Relaxed structures from a DFT study of these cases:
- the sublimation Sn2F4(s) → Sn2F4(g); molecules joined by long bonds, 4 formula units per primitive cell
- the sublimation 1/2 Sn2F4(s) → SnF2(g); molecules joined by long bonds, 4 formula units per primitive cell
- gaseous Sn2F4 in the saturated vapor over solid Sn2F4; molecules joined by long bonds, 4 formula units per primitive cell
- gaseous SnF2 in the saturated vapor over solid Sn2F4; molecules joined by long bonds, 4 formula units per primitive cell
- gaseous SnF2, the monomer of Sn2F4; 4 formula units per primitive cell

They can include metastable forms, forms that only their symmetry keeps from distorting, and reference structures, such as a clean host or a free molecule. Many lattices were held, and may come from another functional.

The crystal (Sn2F4), relaxed in rev-vdW-DF2 with the lattice free:
{"group": "C2/c", "cell": {"a": 13.099, "b": 4.932, "c": 13.976, "beta": 108.04}, "sites": [["F", "8f", 0.0376, 0.1523, 0.0853], ["F", "8f", 0.1139, 0.2816, 0.3209], ["F", "8f", 0.1729, 0.351, 0.5381], ["F", "8f", 0.2497, 0.2693, 0.1937], ["Sn", "8f", 0.1166, 0.4812, 0.6851], ["Sn", "8f", 0.1291, 0.0024, 0.4433]]}

A free molecule (4 F and 2 Sn atoms), relaxed in rev-vdW-DF2:
6
pbc="F F F"
F -0.26 1.612 -2.051
F 0.26 -1.612 2.051
F 1.124 -0.447 -0.494
F -1.124 0.447 0.494
Sn -0.764 -0.223 -1.537
Sn 0.764 0.223 1.537

A free molecule (2 F and 1 Sn atoms), relaxed in rev-vdW-DF2:
3
pbc="F F F"
F 0.711 -0.735 1.132
F -0.047 1.248 -0.877
Sn -0.664 -0.513 -0.255
